Relaxed structures: Fd-3m Ca2Ta2O7(110) on Fm-3m BaF2(110)

1 cell of Ca2Ta2O7(110) on 3 of BaF2(110), with [1-10] along [1-1-2]; the film is strained by +2.4% and +2.4% in the plane and −1.2% along its normal. The learned potential PET-MAD placed the film on the substrate, for up to three pairs of terminations. DFT then relaxed up to 6 Å on each side of the interface, with the rest of the substrate held and the rest of the film rigid, and the same atoms of each slab alone.

The interface (27 Ba, 20 Ca, 54 F, 70 O and 20 Ta atoms), relaxed in r2SCAN+rVV10:
191
Lattice="4.3524 6.1552 0 -8.7048 6.1552 0 0 0 51.84" pbc="T T F"
F -6.527 4.73 6.794
F -2.175 4.73 6.794
F 2.177 4.73 6.794
F -6.528 7.579 6.805
F -2.176 7.579 6.805
F 2.176 7.579 6.805
Ba -0.001 0 6.882
Ba -4.354 6.155 6.882
Ba -0.001 6.155 6.882
F 0 1.529 8.939
Ba -2.179 3.079 8.859
Ba 2.174 3.079 8.859
F -4.354 4.629 8.938
F -0.001 4.629 8.938
F -4.352 7.684 8.939
F 0 7.684 8.939
Ba -2.179 9.234 8.859
F -4.354 10.784 8.938
Ba -0.002 0 11.133
F -2.177 1.545 11.101
F -2.175 4.61 11.101
F 2.177 4.61 11.101
Ba -4.354 6.156 11.133
Ba -0.002 6.156 11.133
F -6.53 7.7 11.101
F -2.177 7.7 11.101
F -2.176 10.765 11.101
F 0 1.539 13.299
Ba -2.176 3.078 13.299
Ba 2.176 3.078 13.299
F -4.352 4.616 13.299
F 0 4.616 13.299
F -4.352 7.694 13.299
F 0 7.694 13.299
Ba -2.176 9.233 13.299
F -4.352 10.772 13.299
Ba 0 0 15.476
F -2.176 1.539 15.476
F -6.529 4.616 15.476
F -2.176 4.616 15.476
F 2.176 4.616 15.476
Ba -4.352 6.155 15.476
Ba 0 6.155 15.476
F -6.529 7.694 15.476
F -2.176 7.694 15.476
F 0 1.539 17.652
Ba -2.176 3.078 17.652
Ba 2.176 3.078 17.652
F -4.352 4.616 17.652
F 0 4.616 17.652
F -4.352 7.694 17.652
F 0 7.694 17.652
Ba -2.176 9.233 17.652
F -4.352 10.772 17.652
F 2.167 4.626 19.818
Ba -0.021 6.144 19.778
Ba -8.704 6.154 19.839
Ba -4.334 6.176 19.843
F -6.516 7.691 19.842
F -2.181 1.556 19.855
F -6.492 4.605 19.895
F -2.208 4.599 19.853
F -2.185 7.717 19.853
F 0.002 7.633 21.873
F -0.064 1.537 22
Ba 2.164 3.097 22.009
F -0.073 4.575 21.967
F -4.353 10.802 22.005
Ba -2.248 3.061 22.089
F -4.324 4.724 22.092
F -4.281 7.754 22.076
Ba -2.102 9.274 22.136
Ba 0.162 6.111 24.005
F 2.221 4.691 24.062
Ba 4.271 6.195 24.149
F -6.736 7.733 24.096
F -2.373 10.908 24.125
Ba -4.729 6.28 24.171
F 2.172 7.657 24.182
F -0.663 8.504 24.379
F -2.127 4.809 24.46
O -2.72 7.039 25.971
O -4.274 4.75 26.283
Ta -2.493 5.28 26.444
Ca -0.116 8.597 26.531
O -0.375 5.589 26.742
O -2.081 3.231 26.849
O 1.451 7.148 28.102
Ca -3.488 8.321 28.155
O -3.801 10.866 28.152
Ca -5.738 5.232 28.265
O -2.742 5.637 28.315
O -1.285 9.048 28.303
Ta -1.474 2.383 28.419
O 0.194 3.421 28.367
Ta 0.619 5.358 28.37
O -5.459 7.4 28.398
O 2.251 4.84 29.31
O -0.456 0.998 29.355
Ta -4.541 11.369 29.74
O -2.286 3.304 29.791
O -0.489 5.8 29.771
Ca -6.793 8.372 29.854
Ta -2.589 5.4 30.178
Ca -0.386 8.406 30.216
O -7.064 5.691 30.447
O -4.389 9.496 30.445
O -4.397 4.914 30.467
O -2.721 7.263 30.496
O 0.794 2.997 31.808
O 3.515 5.684 31.815
Ca -1.339 2.145 31.941
O -1.841 4.888 31.88
Ta -5.827 5.328 31.88
Ca 0.872 5.292 31.937
O -5.218 7.244 31.884
O 0.834 7.586 31.921
Ta -3.652 8.434 31.877
O -1.923 9.536 31.875
O -4.415 4.931 33.243
O -7.122 5.732 33.249
O -2.768 7.268 33.245
O -4.418 9.555 33.243
Ta -2.507 5.335 33.667
Ca -6.858 8.414 33.669
Ca -0.328 8.409 33.669
Ta -4.681 11.488 33.669
O -0.592 1.113 34.089
O -2.24 3.399 34.089
O 2.113 4.936 34.091
O -0.594 5.735 34.089
Ta -1.417 2.256 35.485
O 0.241 3.391 35.485
Ca -5.766 5.334 35.486
Ta 0.758 5.334 35.487
O -3.095 5.754 35.487
O 1.277 7.276 35.49
O -5.751 7.631 35.487
Ca -3.593 8.411 35.486
O -1.432 9.194 35.487
O -4.094 11.066 35.486
O -0.592 1.112 36.882
O -2.242 3.4 36.881
O 2.113 4.931 36.881
O -0.593 5.732 36.887
Ta -2.505 5.333 37.306
Ca -6.856 8.409 37.306
Ca -0.33 8.414 37.307
Ta -4.683 11.49 37.305
O -4.416 4.936 37.728
O -7.122 5.735 37.726
O -2.769 7.269 37.727
O -4.416 9.554 37.727
Ca -1.417 2.256 39.124
O 0.745 3.038 39.125
O -1.918 4.91 39.124
Ta -5.771 5.334 39.124
Ca 0.763 5.334 39.124
O 3.433 5.754 39.124
O -5.252 7.276 39.127
O 0.777 7.631 39.125
Ta -3.593 8.412 39.123
O -1.935 9.546 39.123
O -4.397 4.88 40.527
O -7.066 5.713 40.508
O -2.708 7.268 40.526
O -4.384 9.508 40.507
Ca -0.408 8.464 40.815
Ta -2.599 5.4 40.853
Ca -6.798 8.37 41.045
Ta -4.561 11.403 41.17
O -2.288 3.349 41.275
O -0.56 5.791 41.271
O -0.483 1.019 41.614
O 2.236 4.865 41.615
O -5.466 7.429 42.538
Ta -1.462 2.379 42.628
O 0.229 3.399 42.59
Ta 0.625 5.333 42.627
O -2.956 5.657 42.728
O -1.303 9.103 42.744
Ca -5.781 5.298 42.82
Ca -3.559 8.437 42.82
O -3.815 10.881 42.759
O 1.425 7.17 42.906
O -1.961 3.246 44.219
O -0.355 5.511 44.221
Ca -0.26 8.376 44.445
Ta -2.48 5.321 44.515
O -4.098 4.624 45.031
O -2.36 7.077 45.035

The strained slab of Fd-3m Ca2Ta2O7(110) alone (20 Ca, 70 O and 20 Ta atoms), relaxed in r2SCAN+rVV10:
110
Lattice="4.3524 6.1552 0 -8.7048 6.1552 0 0 0 33.6" pbc="T T F"
O -4.108 4.635 7.265
O -2.38 7.092 7.294
Ta -2.487 5.324 7.777
Ca -0.243 8.374 7.842
O -1.98 3.255 8.07
O -0.372 5.513 8.061
O 1.422 7.167 9.369
Ca -3.523 8.376 9.45
Ca -5.719 5.283 9.469
O -3.781 10.851 9.464
Ta 0.62 5.336 9.648
O -2.968 5.65 9.559
O -1.262 9.078 9.552
Ta -1.468 2.382 9.654
O 0.22 3.4 9.694
O -5.454 7.421 9.72
O -0.473 1 10.63
O 2.252 4.851 10.624
O -2.289 3.333 11.008
O -0.554 5.791 11
Ta -4.541 11.384 11.027
Ca -6.801 8.379 11.153
Ta -2.604 5.398 11.444
Ca -0.379 8.447 11.492
O -7.068 5.713 11.737
O -4.394 9.502 11.736
O -4.402 4.894 11.765
O -2.731 7.261 11.762
O 0.78 3.007 13.102
O -1.881 4.892 13.146
O 3.507 5.694 13.101
Ca -1.34 2.14 13.204
Ca 0.887 5.295 13.207
Ta -5.821 5.375 13.16
O -5.218 7.248 13.17
O 0.825 7.591 13.182
Ta -3.622 8.464 13.157
O -1.931 9.537 13.155
O -4.423 4.932 14.525
O -7.129 5.734 14.531
O -2.776 7.269 14.526
O -4.426 9.557 14.525
Ta -2.514 5.336 14.949
Ca -6.866 8.415 14.951
Ca -0.335 8.41 14.95
Ta -4.688 11.489 14.95
O -0.6 1.115 15.371
O -2.248 3.4 15.371
O 2.105 4.938 15.372
O -0.601 5.736 15.37
Ta -1.424 2.258 16.767
O 0.234 3.393 16.767
Ca -5.773 5.335 16.768
Ta 0.75 5.336 16.768
O -3.103 5.755 16.768
O 1.269 7.278 16.771
O -5.759 7.632 16.769
Ca -3.601 8.412 16.768
O -1.439 9.195 16.769
O -4.102 11.067 16.768
O -0.6 1.114 18.164
O -2.25 3.401 18.163
O 2.106 4.932 18.163
O -0.601 5.734 18.168
Ta -2.512 5.334 18.588
Ca -6.864 8.41 18.588
Ca -0.337 8.415 18.589
Ta -4.691 11.491 18.587
O -4.423 4.938 19.01
O -7.13 5.736 19.008
O -2.776 7.27 19.009
O -4.424 9.556 19.008
Ca -1.425 2.257 20.405
O 0.737 3.04 20.406
O -1.925 4.912 20.405
Ta -5.778 5.336 20.406
Ca 0.756 5.335 20.406
O 3.426 5.755 20.406
O -5.259 7.278 20.409
O 0.77 7.632 20.406
Ta -3.6 8.413 20.404
O -1.942 9.548 20.404
O -4.404 4.881 21.808
O -7.073 5.714 21.79
O -2.715 7.269 21.808
O -4.391 9.509 21.788
Ta -2.607 5.401 22.135
Ca -0.415 8.465 22.097
Ca -6.805 8.371 22.326
Ta -4.569 11.404 22.451
O -2.296 3.35 22.557
O -0.568 5.792 22.553
O -0.491 1.021 22.895
O 2.229 4.866 22.897
O -5.473 7.431 23.82
Ta -1.469 2.381 23.909
O 0.222 3.401 23.871
Ta 0.618 5.334 23.909
O -2.963 5.658 24.01
O -1.311 9.104 24.026
O -3.823 10.882 24.04
Ca -5.788 5.299 24.102
Ca -3.566 8.438 24.102
O 1.418 7.171 24.187
O -1.969 3.247 25.5
O -0.363 5.512 25.503
Ca -0.268 8.377 25.727
Ta -2.488 5.322 25.797
O -4.106 4.625 26.313
O -2.368 7.078 26.317
